Relaxed crystal structures

YBi2TaO7 (Imma), relaxed in r2SCANh:
{"group": "Imma", "cell": {"a": 7.578, "b": 7.658, "c": 10.784}, "sites": [["Y", "4c", 0.25, 0.25, 0.25], ["Bi", "4a", 0, 0, 0], ["Bi", "4d", 0.25, 0.25, 0.75], ["Ta", "4b", 0, 0, 0.5], ["O", "4e", 0, 0.25, 0.1402], ["O", "4e", 0, 0.25, 0.5193], ["O", "4e", 0, 0.25, 0.8691], ["O", "16j", 0.1919, 0.0118, 0.3735]]}

Y3AcBi8Ta4O28 (P2/m), relaxed in r2SCANh:
{"group": "P2/m", "cell": {"a": 7.737, "b": 7.705, "c": 10.85, "beta": 90.09}, "sites": [["Y", "1a", 0, 0, 0], ["Y", "1d", 0.5, 0, 0], ["Y", "1f", 0, 0.5, 0.5], ["Bi", "1b", 0, 0.5, 0], ["Bi", "1c", 0, 0, 0.5], ["Bi", "1e", 0.5, 0.5, 0], ["Bi", "1g", 0.5, 0, 0.5], ["Bi", "4o", 0.285, 0.2467, 0.7555], ["Ac", "1h", 0.5, 0.5, 0.5], ["Ta", "4o", 0.2529, 0.2493, 0.2479], ["O", "2m", 0.2439, 0, 0.6182], ["O", "2m", 0.2488, 0, 0.8981], ["O", "2m", 0.2525, 0, 0.2538], ["O", "2n", 0.234, 0.5, 0.6229], ["O", "2n", 0.2513, 0.5, 0.8882], ["O", "2n", 0.2826, 0.5, 0.2444], ["O", "4o", 0.0854, 0.2448, 0.1169], ["O", "4o", 0.1076, 0.2633, 0.3917], ["O", "4o", 0.4601, 0.2395, 0.1263], ["O", "4o", 0.4714, 0.2387, 0.3627]]}

Y3Bi8InTa4O28 (P2/m), relaxed in r2SCANh:
{"group": "P2/m", "cell": {"a": 7.717, "b": 7.629, "c": 10.718, "beta": 90.1}, "sites": [["Y", "1a", 0, 0, 0], ["Y", "1d", 0.5, 0, 0], ["Y", "1f", 0, 0.5, 0.5], ["Bi", "1b", 0, 0.5, 0], ["Bi", "1c", 0, 0, 0.5], ["Bi", "1e", 0.5, 0.5, 0], ["Bi", "1g", 0.5, 0, 0.5], ["Bi", "4o", 0.2924, 0.2509, 0.2521], ["In", "1h", 0.5, 0.5, 0.5], ["Ta", "4o", 0.2496, 0.2506, 0.7489], ["O", "2m", 0.2506, 0, 0.1085], ["O", "2m", 0.2512, 0, 0.3855], ["O", "2m", 0.2748, 0, 0.7242], ["O", "2n", 0.2494, 0.5, 0.1167], ["O", "2n", 0.2587, 0.5, 0.4018], ["O", "2n", 0.2641, 0.5, 0.7734], ["O", "4o", 0.082, 0.2628, 0.6173], ["O", "4o", 0.0926, 0.2348, 0.8864], ["O", "4o", 0.459, 0.2695, 0.6264], ["O", "4o", 0.463, 0.2382, 0.87]]}

Y4Bi8Ta3PO28 (P2/m), relaxed in r2SCANh:
{"group": "P2/m", "cell": {"a": 7.49, "b": 7.556, "c": 10.591, "beta": 90.1}, "sites": [["Y", "4o", 0.2552, 0.2315, 0.2684], ["Bi", "1a", 0, 0, 0], ["Bi", "1d", 0.5, 0, 0], ["Bi", "1f", 0, 0.5, 0.5], ["Bi", "1h", 0.5, 0.5, 0.5], ["Bi", "4o", 0.2488, 0.2607, 0.7602], ["Ta", "1b", 0, 0.5, 0], ["Ta", "1c", 0, 0, 0.5], ["Ta", "1e", 0.5, 0.5, 0], ["P", "1g", 0.5, 0, 0.5], ["O", "2m", 0.2486, 0, 0.8679], ["O", "2m", 0.2509, 0, 0.1456], ["O", "2m", 0.2635, 0, 0.4561], ["O", "2n", 0.2502, 0.5, 0.9425], ["O", "2n", 0.2524, 0.5, 0.6312], ["O", "2n", 0.2529, 0.5, 0.3624], ["O", "4o", 0.0212, 0.1915, 0.6256], ["O", "4o", 0.0372, 0.3086, 0.1261], ["O", "4o", 0.4619, 0.3093, 0.1261], ["O", "4o", 0.4718, 0.1632, 0.6116]]}

Y4Bi8Ta3WO28 (P2/m), relaxed in r2SCAN:
{"group": "P2/m", "cell": {"a": 7.556, "b": 7.722, "c": 10.648, "beta": 90.06}, "sites": [["Y", "4o", 0.2496, 0.2637, 0.7633], ["Bi", "1a", 0, 0, 0], ["Bi", "1d", 0.5, 0, 0], ["Bi", "1f", 0, 0.5, 0.5], ["Bi", "1h", 0.5, 0.5, 0.5], ["Bi", "4o", 0.2493, 0.2348, 0.2634], ["Ta", "1b", 0, 0.5, 0], ["Ta", "1c", 0, 0, 0.5], ["Ta", "1e", 0.5, 0.5, 0], ["W", "1g", 0.5, 0, 0.5], ["O", "2m", 0.2494, 0, 0.1335], ["O", "2m", 0.2499, 0, 0.8609], ["O", "2m", 0.254, 0, 0.4464], ["O", "2n", 0.2459, 0.5, 0.3632], ["O", "2n", 0.2481, 0.5, 0.6473], ["O", "2n", 0.2497, 0.5, 0.9416], ["O", "4o", 0.0313, 0.3113, 0.1254], ["O", "4o", 0.0395, 0.1869, 0.6244], ["O", "4o", 0.4565, 0.1808, 0.6211], ["O", "4o", 0.47, 0.3115, 0.1257]]}

PrY3Bi8Ta4O28 (P2/m), relaxed in r2SCAN:
{"group": "P2/m", "cell": {"a": 7.76, "b": 7.702, "c": 10.829, "beta": 90.07}, "sites": [["Pr", "1a", 0, 0, 0], ["Y", "1d", 0.5, 0, 0], ["Y", "1f", 0, 0.5, 0.5], ["Y", "1h", 0.5, 0.5, 0.5], ["Bi", "1b", 0, 0.5, 0], ["Bi", "1c", 0, 0, 0.5], ["Bi", "1e", 0.5, 0.5, 0], ["Bi", "1g", 0.5, 0, 0.5], ["Bi", "4o", 0.2124, 0.2519, 0.747], ["Ta", "4o", 0.2486, 0.2504, 0.2511], ["O", "2m", 0.223, 0, 0.2586], ["O", "2m", 0.2496, 0, 0.6133], ["O", "2m", 0.2597, 0, 0.8841], ["O", "2n", 0.2405, 0.5, 0.2411], ["O", "2n", 0.2509, 0.5, 0.6033], ["O", "2n", 0.2535, 0.5, 0.8828], ["O", "4o", 0.0326, 0.2522, 0.1332], ["O", "4o", 0.0394, 0.2606, 0.3727], ["O", "4o", 0.4004, 0.2376, 0.1108], ["O", "4o", 0.4129, 0.2579, 0.3842]]}

TmY3Bi8Ta4O28 (P2/m), relaxed in r2SCAN:
{"group": "P2/m", "cell": {"a": 7.737, "b": 7.655, "c": 10.771, "beta": 90.02}, "sites": [["Tm", "1a", 0, 0, 0], ["Y", "1d", 0.5, 0, 0], ["Y", "1f", 0, 0.5, 0.5], ["Y", "1h", 0.5, 0.5, 0.5], ["Bi", "1b", 0, 0.5, 0], ["Bi", "1c", 0, 0, 0.5], ["Bi", "1e", 0.5, 0.5, 0], ["Bi", "1g", 0.5, 0, 0.5], ["Bi", "4o", 0.2893, 0.2497, 0.7504], ["Ta", "4o", 0.2496, 0.2495, 0.2491], ["O", "2m", 0.2473, 0, 0.8955], ["O", "2m", 0.2498, 0, 0.6156], ["O", "2m", 0.2708, 0, 0.2697], ["O", "2n", 0.2494, 0.5, 0.6065], ["O", "2n", 0.2488, 0.5, 0.8848], ["O", "2n", 0.2643, 0.5, 0.227], ["O", "4o", 0.0891, 0.2319, 0.1135], ["O", "4o", 0.0889, 0.2628, 0.3847], ["O", "4o", 0.4612, 0.2627, 0.3708], ["O", "4o", 0.4624, 0.2386, 0.1287]]}

LaY3Bi8Ta4O28 (P2/m), relaxed in r2SCANh:
{"group": "P2/m", "cell": {"a": 7.734, "b": 7.695, "c": 10.809, "beta": 90.07}, "sites": [["La", "1a", 0, 0, 0], ["Y", "1d", 0.5, 0, 0], ["Y", "1f", 0, 0.5, 0.5], ["Y", "1h", 0.5, 0.5, 0.5], ["Bi", "1b", 0, 0.5, 0], ["Bi", "1c", 0, 0, 0.5], ["Bi", "1e", 0.5, 0.5, 0], ["Bi", "1g", 0.5, 0, 0.5], ["Bi", "4o", 0.2128, 0.2524, 0.7464], ["Ta", "4o", 0.2479, 0.2505, 0.2514], ["O", "2m", 0.2212, 0, 0.2585], ["O", "2m", 0.2492, 0, 0.6131], ["O", "2m", 0.2594, 0, 0.8832], ["O", "2n", 0.2422, 0.5, 0.2428], ["O", "2n", 0.2509, 0.5, 0.6034], ["O", "2n", 0.2541, 0.5, 0.8827], ["O", "4o", 0.0312, 0.2549, 0.1343], ["O", "4o", 0.0386, 0.2605, 0.3729], ["O", "4o", 0.3986, 0.2374, 0.1104], ["O", "4o", 0.4127, 0.257, 0.3842]]}

Y4Bi8Ta3NbO28 (P2/m), relaxed in r2SCANh:
{"group": "P2/m", "cell": {"a": 7.576, "b": 7.606, "c": 10.68, "beta": 90.01}, "sites": [["Y", "4o", 0.2499, 0.2639, 0.7627], ["Bi", "1a", 0, 0, 0], ["Bi", "1d", 0.5, 0, 0], ["Bi", "1f", 0, 0.5, 0.5], ["Bi", "1h", 0.5, 0.5, 0.5], ["Bi", "4o", 0.2501, 0.2335, 0.2637], ["Ta", "1b", 0, 0.5, 0], ["Ta", "1c", 0, 0, 0.5], ["Ta", "1e", 0.5, 0.5, 0], ["Nb", "1g", 0.5, 0, 0.5], ["O", "2m", 0.25, 0, 0.1319], ["O", "2m", 0.2496, 0, 0.4435], ["O", "2m", 0.25, 0, 0.8634], ["O", "2n", 0.25, 0.5, 0.3681], ["O", "2n", 0.2502, 0.5, 0.6453], ["O", "2n", 0.25, 0.5, 0.9419], ["O", "4o", 0.0305, 0.3095, 0.1246], ["O", "4o", 0.0403, 0.1898, 0.624], ["O", "4o", 0.4604, 0.1898, 0.6239], ["O", "4o", 0.4695, 0.3095, 0.1245]]}

LuY3Bi8Ta4O28 (P2/m), relaxed in r2SCANh:
{"group": "P2/m", "cell": {"a": 7.713, "b": 7.64, "c": 10.744, "beta": 90}, "sites": [["Lu", "1a", 0, 0, 0], ["Y", "1d", 0.5, 0, 0], ["Y", "1f", 0, 0.5, 0.5], ["Y", "1h", 0.5, 0.5, 0.5], ["Bi", "1b", 0, 0.5, 0], ["Bi", "1c", 0, 0, 0.5], ["Bi", "1e", 0.5, 0.5, 0], ["Bi", "1g", 0.5, 0, 0.5], ["Bi", "4o", 0.2891, 0.2497, 0.7504], ["Ta", "4o", 0.2501, 0.2495, 0.2491], ["O", "2m", 0.2473, 0, 0.8952], ["O", "2m", 0.25, 0, 0.6154], ["O", "2m", 0.2715, 0, 0.2707], ["O", "2n", 0.2489, 0.5, 0.885], ["O", "2n", 0.2495, 0.5, 0.6069], ["O", "2n", 0.2643, 0.5, 0.2263], ["O", "4o", 0.0892, 0.2628, 0.3847], ["O", "4o", 0.0896, 0.2316, 0.1136], ["O", "4o", 0.4619, 0.2628, 0.3706], ["O", "4o", 0.4632, 0.2387, 0.1289]]}

Y3Bi8ScTa4O28 (P2/m), relaxed in r2SCANh:
{"group": "P2/m", "cell": {"a": 7.716, "b": 7.609, "c": 10.687, "beta": 90.13}, "sites": [["Y", "1a", 0, 0, 0], ["Y", "1d", 0.5, 0, 0], ["Y", "1f", 0, 0.5, 0.5], ["Bi", "1b", 0, 0.5, 0], ["Bi", "1c", 0, 0, 0.5], ["Bi", "1e", 0.5, 0.5, 0], ["Bi", "1g", 0.5, 0, 0.5], ["Bi", "4o", 0.2928, 0.252, 0.7461], ["Sc", "1h", 0.5, 0.5, 0.5], ["Ta", "4o", 0.2501, 0.2505, 0.2527], ["O", "2m", 0.2504, 0, 0.8899], ["O", "2m", 0.253, 0, 0.614], ["O", "2m", 0.2805, 0, 0.2826], ["O", "2n", 0.2485, 0.5, 0.8826], ["O", "2n", 0.2607, 0.5, 0.226], ["O", "2n", 0.2607, 0.5, 0.5938], ["O", "4o", 0.0782, 0.2617, 0.3813], ["O", "4o", 0.095, 0.2328, 0.1134], ["O", "4o", 0.4573, 0.2765, 0.3756], ["O", "4o", 0.463, 0.2381, 0.1308]]}

Y4Bi8Ta3SbO28 (P2/m), relaxed in r2SCANh:
{"group": "P2/m", "cell": {"a": 7.58, "b": 7.606, "c": 10.684, "beta": 90.02}, "sites": [["Y", "4o", 0.2491, 0.2632, 0.2372], ["Bi", "1a", 0, 0, 0], ["Bi", "1d", 0.5, 0, 0], ["Bi", "1f", 0, 0.5, 0.5], ["Bi", "1h", 0.5, 0.5, 0.5], ["Bi", "4o", 0.2499, 0.2339, 0.7365], ["Ta", "1b", 0, 0.5, 0], ["Ta", "1c", 0, 0, 0.5], ["Ta", "1e", 0.5, 0.5, 0], ["Sb", "1g", 0.5, 0, 0.5], ["O", "2m", 0.2499, 0, 0.1363], ["O", "2m", 0.2502, 0, 0.5566], ["O", "2m", 0.2501, 0, 0.8678], ["O", "2n", 0.2501, 0.5, 0.0564], ["O", "2n", 0.2498, 0.5, 0.6309], ["O", "2n", 0.2506, 0.5, 0.3539], ["O", "4o", 0.0284, 0.3092, 0.8754], ["O", "4o", 0.0389, 0.1892, 0.3757], ["O", "4o", 0.4601, 0.1887, 0.3766], ["O", "4o", 0.4711, 0.3095, 0.875]]}
